Relaxed structures: SrMoO4

In SrMoO4, one Mo atom in 4 was replaced by V or Ta. All runs used one cell of 24 atoms, in which the atoms and the lattice relaxed.

SrMoO4 (P21/c), relaxed in HISS:
{"group": "P2_1/c", "cell": {"a": 7.124, "b": 7.504, "c": 8.728, "beta": 126.94}, "sites": [["Mo", "4e", 0.3124, 0.6627, 0.1952], ["O", "4e", 0.1264, 0.6527, 0.6102], ["O", "4e", 0.1812, 0.0031, 0.7437], ["O", "4e", 0.3386, 0.6014, 0.0167], ["O", "4e", 0.4003, 0.2149, 0.1132], ["Sr", "4e", 0.1782, 0.149, 0.2736]]}

V substituting for Mo in SrMoO4 (P21/c), 1 in 4, spin-polarized, relaxed in HSE06:
24
Lattice="-7.1348 0.0009 -0.0277 -1.8378 -0.0818 -7.0247 0.0006 -7.5165 -0.0894" pbc="T T T"
O -6.788 -3.005 -7.003
O -6.672 -6.014 -6.359
O -1.617 -1.34 -6.178
V -7.833 -2.659 -5.767
Sr -4.174 -2.691 -5.463
O -1.748 -3.907 -5.39
O -4.406 -7.568 -5.314
Sr -1.946 -6.506 -5.205
Mo -5.652 -6.365 -4.986
O -4.878 -4.925 -4.344
O -6.746 -2.217 -4.325
O -6.806 -6.934 -3.8
O -2.144 -0.717 -3.314
O -2.246 -5.394 -2.805
O -4.122 -2.632 -2.792
Mo -3.305 -1.224 -2.122
O -4.527 -7.509 -1.895
O -7.169 -3.718 -1.919
Sr -6.964 -1.129 -1.837
Sr -4.691 -4.849 -1.641
Mo -1.209 -4.965 -1.472
O -0.285 -6.337 -0.867
O -2.278 -1.605 -0.755
O -2.321 -4.477 -0.21

V substituting for Mo in SrMoO4 (P21/c), 1 in 4, spin-polarized, relaxed in PBEsol:
24
Lattice="-7.0294 0.0071 0.0008 -1.783 -0.0531 -6.9072 0.0075 -7.4913 -0.0592" pbc="T T T"
O -6.531 -2.97 -6.806
O -6.623 -5.923 -6.21
O -8.546 -1.255 -6.102
V -7.646 -2.596 -5.593
O -1.767 -3.871 -5.286
Sr -4.238 -2.664 -5.345
Sr -1.941 -6.476 -5.131
O -4.364 -0.071 -5.143
Mo -5.572 -6.312 -4.851
O -4.717 -4.894 -4.234
O -6.683 -2.216 -4.211
O -6.718 -6.81 -3.61
O -2.081 -0.69 -3.279
O -2.209 -5.313 -2.826
O -4.121 -2.584 -2.725
Mo -3.226 -1.204 -2.058
O -4.407 -7.426 -1.751
O -6.971 -3.714 -1.805
Sr -6.799 -1.155 -1.827
Sr -4.593 -4.809 -1.585
Mo -1.165 -4.964 -1.449
O -0.297 -6.38 -0.85
O -2.149 -1.652 -0.731
O -2.296 -4.498 -0.178

V substituting for Mo in SrMoO4 (P21/c), 1 in 4, spin-polarized, relaxed in r2SCAN:
24
Lattice="-7.0708 0.0062 -0.0156 -1.8097 -0.0743 -6.9722 0.0064 -7.5028 -0.0824" pbc="T T T"
O -6.649 -2.946 -6.934
O -6.665 -5.961 -6.293
O -8.652 -1.289 -6.141
V -7.722 -2.614 -5.688
Sr -4.165 -2.679 -5.409
O -1.729 -3.89 -5.338
Sr -1.974 -6.475 -5.179
O -4.412 -0.091 -5.199
Mo -5.616 -6.34 -4.932
O -4.76 -4.923 -4.314
O -6.685 -2.227 -4.26
O -6.763 -6.849 -3.697
O -2.11 -0.721 -3.314
O -2.251 -5.37 -2.823
O -4.12 -2.619 -2.761
Mo -3.252 -1.226 -2.089
O -7.065 -3.712 -1.907
O -4.448 -7.466 -1.821
Sr -6.845 -1.147 -1.821
Sr -4.654 -4.842 -1.624
Mo -1.192 -4.969 -1.48
O -0.273 -6.353 -0.871
O -2.178 -1.641 -0.752
O -2.307 -4.499 -0.197

V substituting for Mo in SrMoO4 (P21/c), 1 in 4, spin-polarized, relaxed in r2SCAN+rVV10:
24
Lattice="-7.0127 -0.0012 -0.0145 -1.7938 -0.0827 -6.9297 -0.0014 -7.454 -0.0894" pbc="T T T"
O -6.604 -2.917 -6.924
O -6.649 -5.929 -6.262
O -1.579 -1.281 -6.074
V -7.644 -2.596 -5.648
Sr -4.092 -2.662 -5.367
O -1.702 -3.864 -5.283
Sr -1.999 -6.423 -5.155
O -4.392 -0.111 -5.163
Mo -5.594 -6.301 -4.906
O -4.717 -4.891 -4.305
O -6.575 -2.199 -4.242
O -6.733 -6.779 -3.652
O -2.078 -0.747 -3.309
O -2.283 -5.367 -2.81
O -4.082 -2.63 -2.74
Mo -3.212 -1.238 -2.072
O -7.026 -3.702 -1.942
O -4.414 -7.427 -1.815
Sr -6.763 -1.162 -1.802
Sr -4.649 -4.833 -1.627
Mo -1.202 -4.952 -1.489
O -0.268 -6.321 -0.873
O -2.127 -1.642 -0.742
O -2.297 -4.482 -0.189

V substituting for Mo in SrMoO4 (P21/c), 1 in 4, spin-polarized, relaxed in HISS:
24
Lattice="-7.1269 -0.0377 -0.0597 -1.868 -0.1422 -6.9953 -0.0402 -7.4472 -0.1438" pbc="T T T"
O -6.697 -6.028 -6.407
O -1.721 -1.389 -6.11
V -7.867 -2.712 -5.837
O -1.727 -3.935 -5.376
Sr -4.097 -2.705 -5.419
O -4.433 -7.524 -5.313
Sr -1.993 -6.491 -5.205
Mo -5.694 -6.342 -5.025
O -6.654 -2.261 -4.474
O -4.961 -4.899 -4.369
O -6.854 -6.914 -3.862
O -2.116 -0.768 -3.267
O -2.346 -5.423 -2.767
O -4.066 -2.681 -2.816
Mo -3.31 -1.266 -2.118
O -4.593 -7.502 -2.002
O -7.276 -3.736 -2.03
Sr -6.959 -1.186 -1.86
Sr -4.777 -4.871 -1.724
Mo -1.271 -4.951 -1.488
O -0.29 -6.282 -0.903
O -2.333 -1.61 -0.724
O -2.315 -4.46 -0.186
O -5.117 -2.858 -0.194

Ta substituting for Mo in SrMoO4 (P21/c), 1 in 4, spin-polarized, relaxed in HSE06:
24
Lattice="-7.2269 0.041 -0.3004 -2.1249 0.1997 -7.3594 0.0404 -7.4149 0.2032" pbc="T T T"
O -7.035 -2.786 -6.908
O -9.012 -0.794 -6.908
O -7.114 -5.749 -6.343
Sr -4.731 -2.446 -5.957
Ta -8.392 -2.135 -5.852
O -4.736 0.146 -5.829
O -2.409 -3.516 -5.586
Sr -2.389 -6.052 -5.362
Mo -5.934 -6.13 -5.092
O -5.079 -4.695 -4.571
O -6.964 -1.855 -4.41
O -2.419 -1.051 -4.022
O -6.8 -6.84 -3.753
O -1.915 -5.341 -2.943
O -4.422 -2.463 -2.531
Mo -3.296 -1.135 -2.463
O -4.266 -7.144 -1.964
O -7.208 -3.547 -1.988
Sr -6.781 -1.039 -1.989
Mo -1.154 -4.868 -1.457
Sr -4.873 -4.705 -1.289
O -2.138 -1.399 -1.196
O -7.422 -6.094 -0.983
O -2.474 -4.408 -0.384

Ta substituting for Mo in SrMoO4 (P21/c), 1 in 4, spin-polarized, relaxed in PBEsol:
24
Lattice="-7.1466 0.0073 -0.0103 -1.8235 -0.0351 -6.9071 0.0072 -7.5367 -0.0408" pbc="T T T"
O -6.585 -3.045 -6.787
O -6.736 -5.962 -6.217
O -8.705 -1.169 -6.154
Ta -7.803 -2.621 -5.493
Sr -4.341 -2.696 -5.351
O -1.958 -3.961 -5.219
Sr -2.011 -6.523 -5.138
O -4.489 -0.07 -5.141
Mo -5.702 -6.358 -4.843
O -4.861 -4.931 -4.224
O -6.678 -2.216 -4.05
O -6.868 -6.845 -3.616
O -2.101 -0.742 -3.327
O -2.188 -5.313 -2.862
O -4.091 -2.653 -2.726
Mo -3.261 -1.224 -2.094
O -4.462 -7.491 -1.816
O -7.109 -3.661 -1.787
Sr -6.936 -1.075 -1.8
Sr -4.646 -4.833 -1.584
Mo -1.178 -4.938 -1.461
O -0.291 -6.335 -0.85
O -2.208 -1.607 -0.732
O -2.349 -4.506 -0.224

Ta substituting for Mo in SrMoO4 (P21/c), 1 in 4, spin-polarized, relaxed in r2SCAN:
24
Lattice="-7.1326 0.0109 -0.2208 -2.0228 0.1243 -7.1878 0.0097 -7.4264 0.1306" pbc="T T T"
O -6.851 -2.849 -6.862
O -8.916 -0.945 -6.69
O -6.909 -5.803 -6.352
Sr -4.51 -2.451 -5.764
Ta -8.126 -2.246 -5.684
O -4.53 -7.281 -5.426
O -2.207 -3.628 -5.334
Sr -2.209 -6.166 -5.221
Mo -5.838 -6.164 -4.998
O -6.679 -1.833 -4.35
O -5.102 -4.706 -4.344
O -2.253 -1.062 -3.864
O -6.925 -6.882 -3.789
O -2.171 -5.434 -2.774
O -4.326 -2.556 -2.6
Mo -3.257 -1.184 -2.386
O -4.365 -7.254 -2.006
O -7.2 -3.598 -2.017
Sr -6.729 -1.099 -1.937
Mo -1.187 -4.92 -1.41
Sr -4.753 -4.763 -1.442
O -7.265 -6.165 -0.956
O -2.174 -1.443 -1.028
O -2.388 -4.477 -0.192

Ta substituting for Mo in SrMoO4 (P21/c), 1 in 4, spin-polarized, relaxed in r2SCAN+rVV10:
24
Lattice="-7.0772 -0.031 -0.1781 -1.9663 0.0698 -7.0918 -0.0327 -7.3765 0.0862" pbc="T T T"
O -6.786 -2.895 -6.815
O -1.813 -1.03 -6.376
O -6.834 -5.86 -6.326
Sr -4.402 -2.477 -5.664
Ta -8.009 -2.32 -5.573
O -4.473 -7.284 -5.313
Sr -2.175 -6.178 -5.168
O -2.12 -3.674 -5.197
Mo -5.797 -6.169 -4.939
O -5.093 -4.688 -4.301
O -6.539 -1.832 -4.298
O -2.143 -1.071 -3.762
O -6.936 -6.836 -3.745
O -2.286 -5.484 -2.717
O -4.24 -2.607 -2.623
Mo -3.226 -1.207 -2.343
O -7.216 -3.631 -2.079
O -4.427 -7.266 -2.031
Sr -6.707 -1.15 -1.889
Sr -4.743 -4.78 -1.483
Mo -1.223 -4.916 -1.43
O -7.21 -6.172 -0.937
O -2.188 -1.443 -0.948
O -2.361 -4.461 -0.163
